Relaxed crystal structures

Pd2SnBi (Pmmn), relaxed in r2SCAN+rVV10:
{"group": "Pmmn", "origin": 2, "cell": {"a": 4.151, "b": 5.621, "c": 7.208}, "sites": [["Pd", "4e", 0.25, 0.5028, 0.2351], ["Sn", "2a", 0.25, 0.25, 0.9171], ["Bi", "2b", 0.25, 0.75, 0.5842]]}

Pr4SnBi2 (I-42d), relaxed in r2SCAN+rVV10:
{"group": "I-42d", "cell": {"a": 9.67, "c": 9.735}, "sites": [["Pr", "16e", 0.0689, 0.1827, 0.3009], ["Sn", "4a", 0, 0, 0], ["Bi", "8d", 0.3779, 0.25, 0.125]]}

SmSnBi (Cmcm), relaxed in r2SCAN+rVV10:
{"group": "Cmcm", "cell": {"a": 4.552, "b": 17.146, "c": 4.405}, "sites": [["Sm", "4c", 0, 0.1017, 0.25], ["Sn", "4c", 0, 0.4438, 0.25], ["Bi", "4c", 0, 0.7488, 0.25]]}

La2Sn3Bi3 (Pmmm), relaxed in r2SCAN+rVV10:
{"group": "Pmmm", "cell": {"a": 4.667, "b": 4.935, "c": 10.128}, "sites": [["La", "2q", 0, 0, 0.2427], ["Sn", "1b", 0.5, 0, 0], ["Sn", "1e", 0, 0.5, 0], ["Sn", "1g", 0, 0.5, 0.5], ["Bi", "1d", 0.5, 0, 0.5], ["Bi", "2t", 0.5, 0.5, 0.2418]]}

Ba4Sn2Bi5 (P2/m), relaxed in r2SCAN+rVV10:
{"group": "P2/m", "cell": {"a": 8.309, "b": 5.115, "c": 9.743, "beta": 94.91}, "sites": [["Ba", "2m", 0.2551, 0, 0.5988], ["Ba", "2m", 0.2721, 0, 0.1211], ["Sn", "2n", 0.413, 0.5, 0.3677], ["Bi", "1b", 0, 0.5, 0], ["Bi", "2n", 0.0442, 0.5, 0.3361], ["Bi", "2n", 0.3585, 0.5, 0.8658]]}

Na4Sn2Bi5 (P2/m), relaxed in r2SCAN+rVV10:
{"group": "P2/m", "cell": {"a": 8.032, "b": 4.694, "c": 9.421, "beta": 97.76}, "sites": [["Na", "2m", 0.2509, 0, 0.5922], ["Na", "2m", 0.2796, 0, 0.1165], ["Sn", "2n", 0.4147, 0.5, 0.3618], ["Bi", "1b", 0, 0.5, 0], ["Bi", "2n", 0.0518, 0.5, 0.3417], ["Bi", "2n", 0.36, 0.5, 0.8692]]}

Na4Sn2Bi5 (P2/m), relaxed in r2SCAN+rVV10:
{"group": "P2/m", "cell": {"a": 8.71, "b": 3.349, "c": 10.773, "beta": 91.03}, "sites": [["Na", "2m", 0.2027, 0, 0.5701], ["Na", "2m", 0.3391, 0, 0.1011], ["Sn", "2n", 0.4326, 0.5, 0.3713], ["Bi", "1b", 0, 0.5, 0], ["Bi", "2n", 0.0903, 0.5, 0.2954], ["Bi", "2n", 0.3167, 0.5, 0.8268]]}

La4SnBi2 (I-42d), relaxed in PBEsol:
{"group": "I-42d", "cell": {"a": 9.699, "c": 9.734}, "sites": [["La", "16e", 0.0705, 0.1803, 0.2999], ["Sn", "4a", 0, 0, 0], ["Bi", "8d", 0.3775, 0.25, 0.125]]}
